Relaxed crystal structures

La8HoCu7O24 (Pm-3m), relaxed in r2SCAN+U:
{"group": "Pm-3m", "cell": {"a": 7.797}, "sites": [["La", "8g", 0.2553, 0.2553, 0.2553], ["Ho", "1a", 0, 0, 0], ["Cu", "1b", 0.5, 0.5, 0.5], ["Cu", "3c", 0, 0.5, 0.5], ["Cu", "3d", 0.5, 0, 0], ["O", "6e", 0.2671, 0, 0], ["O", "6f", 0.2508, 0.5, 0.5], ["O", "12h", 0.2528, 0.5, 0]]}

La8Cu7MnO24 (Pm-3m), relaxed in r2SCAN+U:
{"group": "Pm-3m", "cell": {"a": 7.7}, "sites": [["La", "8g", 0.2485, 0.2485, 0.2485], ["Cu", "1a", 0, 0, 0], ["Cu", "3c", 0, 0.5, 0.5], ["Cu", "3d", 0.5, 0, 0], ["Mn", "1b", 0.5, 0.5, 0.5], ["O", "6e", 0.2498, 0, 0], ["O", "6f", 0.2558, 0.5, 0.5], ["O", "12h", 0.25, 0.5, 0]]}

La8Cu7AsO24 (Pm-3m), relaxed in r2SCAN+U:
{"group": "Pm-3m", "cell": {"a": 7.717}, "sites": [["La", "8g", 0.2466, 0.2466, 0.2466], ["Cu", "1a", 0, 0, 0], ["Cu", "3c", 0, 0.5, 0.5], ["Cu", "3d", 0.5, 0, 0], ["As", "1b", 0.5, 0.5, 0.5], ["O", "6e", 0.2494, 0, 0], ["O", "6f", 0.2654, 0.5, 0.5], ["O", "12h", 0.2509, 0.5, 0]]}

La8Cu7VO24 (Pm-3m), relaxed in r2SCAN+U:
{"group": "Pm-3m", "cell": {"a": 7.722}, "sites": [["La", "8g", 0.2461, 0.2461, 0.2461], ["Cu", "1a", 0, 0, 0], ["Cu", "3c", 0, 0.5, 0.5], ["Cu", "3d", 0.5, 0, 0], ["V", "1b", 0.5, 0.5, 0.5], ["O", "6e", 0.249, 0, 0], ["O", "6f", 0.2614, 0.5, 0.5], ["O", "12h", 0.2502, 0.5, 0]]}

La8Cu7CoO24 (Pm-3m), relaxed in r2SCAN+U:
{"group": "Pm-3m", "cell": {"a": 7.689}, "sites": [["La", "8g", 0.2495, 0.2495, 0.2495], ["Cu", "1a", 0, 0, 0], ["Cu", "3c", 0, 0.5, 0.5], ["Cu", "3d", 0.5, 0, 0], ["Co", "1b", 0.5, 0.5, 0.5], ["O", "6e", 0.25, 0, 0], ["O", "6f", 0.2558, 0.5, 0.5], ["O", "12h", 0.2503, 0.5, 0]]}

La8YCu7O24 (Pm-3m), relaxed in r2SCAN+U:
{"group": "Pm-3m", "cell": {"a": 7.801}, "sites": [["La", "8g", 0.2554, 0.2554, 0.2554], ["Y", "1a", 0, 0, 0], ["Cu", "1b", 0.5, 0.5, 0.5], ["Cu", "3c", 0, 0.5, 0.5], ["Cu", "3d", 0.5, 0, 0], ["O", "6e", 0.2675, 0, 0], ["O", "6f", 0.2508, 0.5, 0.5], ["O", "12h", 0.2529, 0.5, 0]]}

La8YCu7O24 (Pm-3m), relaxed in r2SCANh:
{"group": "Pm-3m", "cell": {"a": 7.776}, "sites": [["La", "8g", 0.2548, 0.2548, 0.2548], ["Y", "1a", 0, 0, 0], ["Cu", "1b", 0.5, 0.5, 0.5], ["Cu", "3c", 0, 0.5, 0.5], ["Cu", "3d", 0.5, 0, 0], ["O", "6e", 0.2675, 0, 0], ["O", "6f", 0.2512, 0.5, 0.5], ["O", "12h", 0.2528, 0.5, 0]]}
